Relaxed structures from a DFT study of interstitial H in amorphous In-Ga-Zn oxide (In:Ga:Zn = 1:1:4)

They can include metastable forms and reference structures, such as a clean host or a free molecule. Learned potentials proposed many of the starting structures, and made any amorphous part.

A periodic cell (Ga12HIn12O84Zn48, charge -1), relaxed in r2SCAN:
157
Lattice="12.4607 0 0 0 12.4607 0 0 0 12.4607" pbc="T T T"
O 1.986 2.371 0.01
Zn 3.818 3.168 0.006
O 10.744 6.446 0.025
O 7.567 7.833 0.047
O 11.257 11.354 0.025
Zn 5.862 12.081 0.033
Zn 2.348 0.511 0.128
Zn 11.325 8.276 0.09
O 2.635 10.004 0.136
Zn 9.427 10.443 0.162
O 7.865 11.633 0.321
Zn 1.196 5.644 0.354
Zn 7.656 5.892 0.393
In 2.363 8.043 0.37
Zn 6.913 2.777 0.512
O 11.45 1.51 0.623
O 3.188 4.933 0.637
O 4.147 0.118 0.789
Ga 4.485 6.156 1.029
O 0.598 7.404 1.204
In 0.138 3.052 1.258
O 5.511 9.939 1.365
O 8.487 1.962 1.476
O 5.251 2.935 1.458
Zn 3.762 10.815 1.498
O 1.128 11.926 1.502
Ga 11.771 12.408 1.461
O 10.551 3.973 1.62
O 6.094 5.775 1.713
Ga 10.536 5.854 1.749
O 10.117 9.244 1.654
Zn 8.423 8.315 1.761
O 8.808 6.378 1.961
Zn 8.081 0.18 2.078
O 3.527 7.356 2.116
Zn 4.686 1.226 2.297
O 0.982 4.649 2.32
Zn 2.803 3.935 2.379
Zn 5.106 8.495 2.644
O 3.025 2.046 2.86
O 6.222 0.263 3.087
In 9.332 3.01 3.104
Zn 0.52 7.678 3.124
Zn 5.756 3.893 3.201
Zn 7.336 6.147 3.183
O 7.107 8.672 3.153
O 3.074 10.503 3.229
Ga 1.301 11.027 3.199
O 11.368 11.977 3.167
Zn 6.718 10.668 3.27
O 11.293 6.462 3.423
O 0.214 9.577 3.431
O 0.146 2.39 3.481
O 8.63 11.265 3.451
O 7.647 4.163 3.56
O 4.01 4.747 3.618
In 10.567 10.065 3.567
Ga 1.791 1.74 4.133
Ga 3.458 6.449 4.103
In 12.377 4.678 4.179
O 1.638 6.656 4.336
O 4.885 7.545 4.326
Zn 11.543 0.955 4.415
O 1.437 12.411 4.525
O 9.582 1.458 4.566
O 10.393 4.056 4.709
Zn 5.892 1.169 4.839
Zn 3.916 11.028 4.849
O 8.123 6.695 4.863
Zn 10.102 7.084 5.006
O 5.801 10.298 5.005
O 5.628 3.041 5.147
Zn 8.659 12.276 5.131
In 6.564 8.268 5.243
Zn 8.527 4.847 5.26
O 10.55 8.957 5.397
Zn 3.824 3.745 5.535
O 2.223 2.667 5.649
O 4.397 0.272 5.799
O 3.492 5.662 6.067
O 0.408 4.838 6.247
O 7.168 0.52 6.302
O 11.954 1.36 6.27
Zn 1.631 6.347 6.316
O 2.652 10.548 6.265
In 10.146 2.568 6.397
Ga 1.408 11.916 6.357
Zn 5.879 11.534 6.53
O 12.315 11.046 6.586
O 8.46 3.696 6.737
Zn 12.334 9.156 6.743
O 9.366 11.383 6.744
O 10.05 6.429 6.9
O 7.647 8.457 6.964
Zn 9.355 9.482 6.969
In 6.483 3.393 7.141
O 6.414 5.532 7.113
O 4.901 8.012 7.199
In 0.842 2.774 7.256
Ga 4.74 6.202 7.303
Zn 3.816 1.171 7.447
O 1.48 7.946 7.35
Zn 8.084 6.477 7.533
O 4.375 3.121 7.612
Zn 11.467 5.293 7.628
In 3.256 9.183 7.607
Zn 11.044 12.171 7.564
O 1.865 0.662 7.728
Zn 8.272 0.142 7.942
O 11.367 3.418 8
O 9.794 1.312 8.134
O 5.202 10.552 8.054
Zn 6.326 8.899 8.305
O 11.754 8.84 8.564
H 9.352 8.919 8.572
Zn 10.312 7.444 8.677
O 1.829 3.501 9.009
O 3.99 5.756 8.95
O 4.948 0.789 9.088
Ga 3.586 3.951 9.085
O 6.997 3.159 9.199
O 11.827 6.255 9.345
Zn 0.888 0.189 9.391
Ga 10.572 2.413 9.475
O 8.621 6.356 9.46
Ga 5.711 11.609 9.469
O 11.574 11.729 9.462
O 7.513 11.871 9.518
In 0.833 7.822 9.61
O 2.921 8.902 9.648
Zn 11.121 9.965 10.028
O 12.272 1.75 10.075
Ga 5.756 2.149 10.086
Zn 8.209 4.493 10.078
O 6.624 8.574 10.084
Zn 3.67 7.031 10.31
O 10.06 3.886 10.5
O 4.373 3.265 10.622
Zn 8.398 7.949 10.63
Zn 1.087 3.052 10.762
Zn 3.165 10.508 10.751
O 1.847 11.952 10.936
O 9.622 1.426 10.981
Zn 11.259 5.339 10.963
Zn 8.136 0.31 11.115
O 5.095 10.879 11.058
Zn 11.236 0.375 11.161
O 1.897 6.769 11.152
O 9.799 9.18 11.206
O 0.133 9.086 11.257
O 6.455 1.347 11.608
O 0.175 4.294 11.937
In 5.909 8.998 11.948
O 7.857 4.196 12.052
O 4.464 7.422 12.051
Zn 0.744 10.694 12.116
Zn 9.641 2.939 12.349

A periodic cell (Ga12HIn12O84Zn48, charge -1), relaxed in HSE06:
157
Lattice="12.4607 0 0 0 12.4607 0 0 0 12.4607" pbc="T T T"
O 1.985 2.366 0.019
Zn 3.81 3.175 0.001
O 10.777 6.441 0.046
O 7.562 7.835 0.034
O 11.261 11.37 0.024
Zn 5.856 12.071 0.019
Zn 2.348 0.504 0.136
Zn 11.307 8.283 0.081
O 2.626 9.988 0.133
Zn 9.433 10.458 0.156
O 7.867 11.649 0.321
Zn 1.187 5.651 0.36
Zn 7.653 5.897 0.396
In 2.386 8.035 0.376
Zn 6.907 2.778 0.511
O 11.462 1.517 0.64
O 3.181 4.932 0.65
O 4.145 0.096 0.795
Ga 4.484 6.146 1.023
O 0.635 7.403 1.209
In 0.135 3.06 1.257
O 5.502 9.902 1.327
O 8.483 1.975 1.486
O 5.245 2.934 1.46
Zn 3.767 10.784 1.496
O 1.126 11.921 1.503
Ga 11.779 12.412 1.461
O 10.552 3.974 1.644
O 10.11 9.257 1.65
O 6.096 5.792 1.699
Zn 8.424 8.313 1.746
Ga 10.541 5.852 1.762
O 8.815 6.382 1.958
Zn 8.07 0.188 2.076
O 3.561 7.363 2.107
Zn 4.673 1.219 2.285
O 0.968 4.634 2.342
Zn 2.795 3.937 2.393
Zn 5.177 8.454 2.618
O 3.026 2.05 2.884
O 6.217 0.27 3.097
In 9.32 3.01 3.108
Zn 0.539 7.68 3.125
Zn 5.743 3.871 3.216
Zn 7.345 6.123 3.179
O 7.142 8.715 3.157
O 3.063 10.522 3.228
Ga 1.294 11.031 3.198
O 11.368 11.981 3.162
Zn 6.737 10.694 3.313
O 11.308 6.445 3.43
O 0.206 9.586 3.418
O 0.149 2.391 3.496
In 10.571 10.074 3.55
O 8.646 11.284 3.457
O 7.638 4.154 3.557
O 4.009 4.744 3.621
Ga 1.79 1.738 4.147
Ga 3.497 6.455 4.103
In 12.339 4.639 4.174
O 1.703 6.731 4.338
O 4.989 7.462 4.292
Zn 11.54 0.961 4.416
O 1.43 12.411 4.533
O 9.586 1.471 4.569
O 10.374 4.047 4.71
Zn 5.894 1.162 4.867
O 8.133 6.689 4.857
Zn 3.901 11.014 4.855
Zn 10.105 7.092 5.006
O 5.784 10.274 5.005
Zn 8.675 12.283 5.141
O 5.627 3.036 5.164
In 6.601 8.27 5.221
Zn 8.516 4.838 5.259
O 10.53 8.97 5.365
Zn 3.82 3.744 5.54
O 2.218 2.66 5.663
O 4.39 0.26 5.806
O 3.507 5.662 6.066
O 0.406 4.846 6.212
O 7.166 0.48 6.298
O 11.943 1.367 6.277
Zn 1.643 6.351 6.283
O 2.65 10.541 6.284
In 10.138 2.569 6.402
Ga 1.413 11.912 6.36
Zn 5.862 11.513 6.527
O 12.326 11.045 6.596
O 8.44 3.672 6.722
Zn 12.36 9.163 6.764
O 9.379 11.392 6.755
O 10.054 6.427 6.899
Zn 9.356 9.488 6.948
O 7.636 8.466 6.956
O 6.416 5.546 7.128
In 6.472 3.423 7.153
O 4.872 8.013 7.203
In 0.835 2.769 7.253
Ga 4.74 6.206 7.306
O 1.476 7.934 7.356
Zn 3.81 1.166 7.453
Zn 8.086 6.501 7.542
O 4.379 3.119 7.618
Zn 11.483 5.295 7.62
In 3.234 9.167 7.611
Zn 11.049 12.178 7.566
O 1.857 0.656 7.729
Zn 8.278 0.147 7.941
O 11.372 3.419 7.986
O 9.79 1.331 8.138
O 5.197 10.556 8.064
Zn 6.303 8.903 8.291
O 11.757 8.834 8.571
H 9.349 8.918 8.565
Zn 10.323 7.431 8.674
O 3.984 5.748 8.945
O 1.828 3.488 8.999
O 4.942 0.788 9.093
Ga 3.578 3.949 9.077
O 6.977 3.171 9.199
O 11.842 6.251 9.346
Zn 0.887 0.188 9.399
Ga 10.575 2.419 9.473
O 8.624 6.365 9.462
Ga 5.71 11.614 9.468
O 11.571 11.736 9.464
O 7.504 11.891 9.518
In 0.823 7.826 9.624
O 2.901 8.904 9.64
Zn 11.118 9.968 10.021
O 12.268 1.755 10.073
Ga 5.743 2.153 10.079
Zn 8.207 4.496 10.081
O 6.606 8.575 10.072
Zn 3.652 7.026 10.301
O 10.061 3.889 10.491
O 4.361 3.266 10.614
Zn 8.383 7.972 10.614
Zn 1.087 3.046 10.765
Zn 3.164 10.503 10.756
O 1.844 11.947 10.941
O 9.623 1.435 10.985
Zn 11.263 5.336 10.966
O 5.096 10.871 11.047
Zn 8.124 0.333 11.115
Zn 11.232 0.386 11.16
O 1.891 6.785 11.158
O 9.789 9.192 11.2
O 0.119 9.086 11.257
O 6.438 1.354 11.602
O 0.181 4.29 11.944
In 5.897 8.976 11.929
O 4.464 7.401 12.037
O 7.86 4.198 12.054
Zn 0.743 10.688 12.116
Zn 9.63 2.944 12.348

A periodic cell (Ga12HIn12O84Zn48, charge -1), relaxed in r2SCAN:
157
Lattice="12.4607 0 0 0 12.4607 0 0 0 12.4607" pbc="T T T"
O 2.039 2.338 0.012
Zn 3.88 3.104 0.021
O 10.844 6.472 0.037
Zn 2.358 0.46 0.138
Zn 9.481 10.507 0.114
Zn 11.58 8.231 0.309
O 7.922 11.668 0.346
Zn 1.304 5.602 0.427
Zn 7.736 5.924 0.361
In 2.547 8.04 0.457
O 11.561 1.455 0.573
Zn 6.963 2.822 0.568
O 4.204 0.102 0.746
O 3.277 4.861 0.698
Ga 4.558 6.09 1.078
O 0.715 7.485 1.25
In 0.224 3.005 1.26
O 5.493 9.818 1.323
Zn 3.796 10.777 1.388
Ga 11.889 12.351 1.412
O 8.533 1.963 1.492
O 5.305 2.908 1.524
O 10.184 9.234 1.479
O 10.607 3.944 1.603
O 1.232 11.946 1.555
O 6.21 5.818 1.661
Ga 10.59 5.818 1.746
Zn 8.466 8.313 1.706
O 8.875 6.393 1.949
Zn 8.102 0.181 2.097
O 3.621 7.301 2.174
Zn 4.738 1.154 2.306
O 1.062 4.629 2.336
Zn 2.899 3.902 2.453
Zn 5.231 8.431 2.655
O 3.074 1.993 2.871
O 6.245 0.206 3.147
In 9.374 2.993 3.111
O 7.231 8.709 3.128
O 11.312 12.01 3.083
Zn 7.382 6.088 3.172
Zn 0.61 7.702 3.187
O 3.201 10.491 3.181
Ga 1.433 10.997 3.188
Zn 5.784 3.756 3.34
O 0.246 9.613 3.342
Zn 6.766 10.669 3.29
O 11.386 6.421 3.399
O 8.687 11.241 3.445
O 0.167 2.363 3.453
In 10.599 10.081 3.457
O 7.682 4.143 3.587
O 4.076 4.729 3.71
Ga 1.813 1.703 4.12
In 12.435 4.608 4.184
Ga 3.572 6.442 4.219
O 5.095 7.445 4.332
Zn 11.554 0.926 4.386
O 1.761 6.786 4.4
O 1.424 12.379 4.519
O 9.599 1.452 4.564
O 10.433 4.037 4.708
O 8.197 6.683 4.834
Zn 4.031 10.814 4.893
Zn 5.843 1.021 4.997
Zn 10.181 7.029 4.952
O 5.946 10.215 5.056
Zn 8.677 12.266 5.124
O 5.615 2.922 5.17
O 10.583 8.92 5.239
Zn 8.594 4.833 5.27
In 6.746 8.247 5.251
O 2.163 2.737 5.577
Zn 3.832 3.723 5.676
O 4.495 12.427 5.967
O 3.509 5.756 6.14
O 2.548 10.305 6.06
O 0.472 4.888 6.217
O 7.235 0.445 6.316
O 11.926 1.31 6.256
Zn 1.639 6.448 6.35
Ga 1.444 11.774 6.307
In 10.126 2.531 6.404
Zn 12.172 9.084 6.733
O 12.357 10.964 6.719
Zn 6.089 11.3 6.711
O 9.434 11.394 6.736
O 8.453 3.697 6.75
O 10.064 6.313 6.842
Zn 9.416 9.5 6.817
O 6.397 5.598 7.081
O 7.795 8.43 7.07
In 6.467 3.423 7.153
In 0.897 2.688 7.256
O 4.84 8.174 7.291
Ga 4.758 6.338 7.38
Zn 11.54 5.241 7.543
Zn 8.088 6.433 7.474
O 1.205 7.98 7.509
Zn 11.085 12.216 7.53
O 4.415 3.182 7.591
O 1.835 0.604 7.65
In 3.11 9.277 7.739
Zn 3.829 0.48 7.75
Zn 8.288 0.069 7.988
O 11.42 3.387 7.955
O 9.779 1.319 8.163
O 10.765 8.915 8.186
Zn 6.334 9.219 8.195
Zn 10.294 7.158 8.707
O 3.78 11.07 8.706
O 5.29 0.766 9.032
O 1.86 3.484 9
O 4.001 5.753 8.984
Ga 3.627 3.928 9.065
O 7.023 3.253 9.216
Zn 0.92 0.16 9.342
O 11.907 6.237 9.338
Ga 5.774 11.411 9.267
O 8.66 6.363 9.434
O 11.599 11.731 9.446
Ga 10.62 2.419 9.462
O 7.683 11.728 9.634
In 0.915 7.673 9.729
O 2.805 8.697 9.742
Zn 11.019 9.971 9.793
O 6.402 8.428 9.928
O 12.322 1.751 10.026
Ga 5.839 2.162 10.087
Zn 8.269 4.451 10.096
H 8.614 10.394 10.238
Zn 3.736 6.992 10.369
O 10.131 3.929 10.45
Zn 8.186 7.913 10.476
O 4.386 3.196 10.611
Zn 3.243 10.613 10.559
O 9.215 9.733 10.693
Zn 1.153 3.016 10.765
O 1.781 11.965 10.946
O 9.698 1.47 11.005
Zn 11.354 5.311 11.01
O 12.281 9 11.032
O 5.252 10.857 11.028
Zn 8.187 0.376 11.13
Zn 11.313 0.393 11.153
O 1.942 6.706 11.32
O 6.543 1.422 11.636
In 5.914 8.989 11.881
Zn 0.734 10.567 11.863
O 0.251 4.273 11.961
O 7.957 4.204 12.076
O 4.538 7.36 12.096
Zn 9.698 2.946 12.368
O 7.671 7.872 12.388
O 2.604 9.989 12.447
O 11.354 11.285 12.427
Zn 5.911 12.125 12.375

A periodic cell (Ga12HIn12O84Zn48, charge -1), relaxed in HSE06:
157
Lattice="12.4607 0 0 0 12.4607 0 0 0 12.4607" pbc="T T T"
O 2.039 2.335 0.022
Zn 3.873 3.113 0.016
Zn 2.359 0.454 0.144
O 10.864 6.459 0.054
Zn 9.486 10.518 0.113
Zn 11.589 8.22 0.314
O 7.928 11.683 0.35
Zn 1.298 5.604 0.432
Zn 7.731 5.928 0.367
In 2.558 8.033 0.45
O 11.574 1.461 0.585
Zn 6.959 2.82 0.56
O 4.205 0.086 0.748
O 3.271 4.86 0.709
Ga 4.551 6.088 1.071
O 0.734 7.486 1.248
In 0.224 3.009 1.26
O 5.485 9.791 1.292
Zn 3.8 10.757 1.391
Ga 11.893 12.354 1.412
O 8.529 1.974 1.5
O 5.303 2.91 1.523
O 10.184 9.241 1.48
O 10.605 3.941 1.624
O 1.228 11.946 1.555
O 6.206 5.85 1.652
Zn 8.472 8.309 1.696
Ga 10.591 5.812 1.756
O 8.879 6.392 1.947
Zn 8.091 0.188 2.099
O 3.636 7.312 2.155
Zn 4.728 1.153 2.294
O 1.047 4.618 2.35
Zn 2.892 3.909 2.466
Zn 5.275 8.4 2.628
O 3.079 2.002 2.901
In 9.357 2.994 3.114
O 7.25 8.733 3.125
O 11.314 12.01 3.078
O 6.243 0.213 3.152
Zn 7.387 6.073 3.168
Zn 0.63 7.708 3.184
O 3.19 10.512 3.182
Ga 1.427 11.003 3.186
O 0.24 9.623 3.329
Zn 6.784 10.687 3.331
Zn 5.769 3.742 3.353
O 11.394 6.409 3.401
In 10.605 10.088 3.448
O 0.174 2.366 3.462
O 8.701 11.252 3.452
O 7.671 4.137 3.583
O 4.072 4.737 3.711
Ga 1.813 1.704 4.137
In 12.396 4.579 4.173
Ga 3.603 6.452 4.229
O 5.155 7.403 4.309
Zn 11.552 0.933 4.381
O 1.827 6.885 4.406
O 1.418 12.382 4.522
O 9.604 1.463 4.564
O 10.416 4.027 4.704
O 8.207 6.678 4.83
Zn 4.016 10.803 4.898
Zn 5.842 1.024 5.017
Zn 10.184 7.035 4.955
O 5.931 10.193 5.059
Zn 8.693 12.274 5.132
O 5.612 2.924 5.185
In 6.771 8.247 5.224
O 10.572 8.929 5.218
Zn 8.585 4.825 5.268
O 2.155 2.728 5.602
Zn 3.824 3.723 5.688
O 4.487 12.42 5.963
O 3.519 5.758 6.137
O 2.542 10.306 6.081
O 0.464 4.925 6.164
O 7.235 0.424 6.312
O 11.918 1.312 6.259
Zn 1.646 6.468 6.319
Ga 1.434 11.768 6.303
In 10.126 2.533 6.405
O 8.441 3.674 6.733
O 12.352 10.965 6.713
Zn 6.077 11.297 6.702
O 9.436 11.399 6.746
O 10.066 6.306 6.843
Zn 12.177 9.091 6.753
Zn 9.424 9.504 6.81
O 7.786 8.441 7.044
O 6.4 5.611 7.097
In 6.465 3.451 7.161
In 0.896 2.655 7.268
O 4.807 8.164 7.306
Ga 4.753 6.331 7.385
Zn 11.562 5.238 7.525
Zn 8.088 6.46 7.481
O 1.202 7.978 7.522
Zn 11.084 12.22 7.53
O 4.431 3.211 7.597
O 1.824 0.587 7.652
In 3.097 9.272 7.748
Zn 3.819 0.427 7.755
O 11.437 3.384 7.937
Zn 8.292 0.078 7.988
O 9.78 1.338 8.162
O 10.759 8.915 8.188
Zn 6.313 9.19 8.189
Zn 10.312 7.144 8.694
O 3.769 11.049 8.709
O 5.276 0.755 9.04
O 1.865 3.46 8.996
O 3.992 5.746 8.983
Ga 3.624 3.927 9.064
O 7.014 3.252 9.215
O 11.92 6.237 9.337
Ga 5.788 11.411 9.272
Zn 0.918 0.147 9.351
O 8.667 6.38 9.435
O 11.597 11.731 9.445
Ga 10.626 2.423 9.457
O 7.687 11.743 9.639
In 0.912 7.673 9.738
O 2.787 8.692 9.742
Zn 11.013 9.973 9.793
O 6.396 8.419 9.931
O 12.32 1.75 10.019
Ga 5.829 2.158 10.076
Zn 8.266 4.453 10.095
H 8.611 10.412 10.241
O 10.132 3.932 10.433
Zn 3.721 6.991 10.36
Zn 8.181 7.927 10.474
O 4.383 3.195 10.606
Zn 3.249 10.608 10.563
O 9.209 9.751 10.692
Zn 1.151 3.008 10.769
O 9.704 1.478 11.008
Zn 11.358 5.306 11.01
O 12.278 8.998 11.029
O 5.261 10.842 11.021
O 1.784 11.959 10.951
Zn 8.183 0.394 11.135
Zn 11.313 0.402 11.153
O 1.935 6.713 11.324
O 6.53 1.423 11.627
In 5.905 8.969 11.87
Zn 0.736 10.564 11.864
O 0.253 4.267 11.968
O 7.958 4.208 12.074
O 4.536 7.344 12.082
Zn 9.691 2.948 12.372
O 7.669 7.876 12.382
O 11.357 11.298 12.426
Zn 5.907 12.115 12.364
O 2.598 9.974 12.452
